Relaxed surfaces of AcNiIn (C2/m)

Miller indices refer to the conventional cell with roughly a = 12.3 Å, b = 4.5 Å, c = 5.5 Å, beta = 100.6°. A slab's termination, or an adsorbate's site, needn't be the most stable one. Unless it was free, the lattice is the bulk crystal's, which may come from another functional.

A (001) slab (4 Ac, 4 In and 4 Ni atoms), relaxed in RPBE:
12
Lattice="4.554 0 0 2.277 6.2832 0 0 0 24.7301" pbc="T T F"
Ac 4.554 2.417 7.968
In 4.554 5.898 8.473
Ni 2.277 4.452 8.906
Ni 4.554 3.866 10.332
In 2.277 2.44 10.689
Ac 2.277 6.03 11.307
Ac 4.554 3.253 13.423
In 2.277 0.56 14.041
Ni 2.277 5.417 14.398
Ni 4.554 4.831 15.824
In 2.277 3.384 16.257
Ac 4.554 0.583 16.762

A (001) slab with H added as an adsorbate (8 Ac, 1 H, 8 In and 8 Ni atoms), relaxed in RPBE with the first 12 atoms held:
25
Lattice="2.277 6.2832 0 -9.108 0 0 0 0 24.7301" pbc="T T F"
Ac -4.554 2.417 6.718
Ac 0 2.417 6.718
In -4.554 5.898 7.223
In 0 5.898 7.223
Ni -6.831 4.452 7.656
Ni -2.277 4.452 7.656
Ni -4.554 3.866 9.082
Ni 0 3.866 9.082
In -6.831 2.44 9.439
In -2.277 2.44 9.439
Ac -6.831 6.03 10.057
Ac -2.277 6.03 10.057
Ac -4.55 3.238 12.208
Ac -0.001 3.266 12.178
In -6.829 0.528 12.775
In -2.28 0.56 12.809
Ni -6.827 5.433 13.149
Ni -2.281 5.421 13.164
Ni 0 4.815 14.573
Ni -4.552 4.935 14.783
In -6.812 3.407 14.957
In -2.294 3.382 14.961
Ac -4.594 0.592 15.547
Ac 0.048 0.62 15.526
H -4.559 5.86 16.164
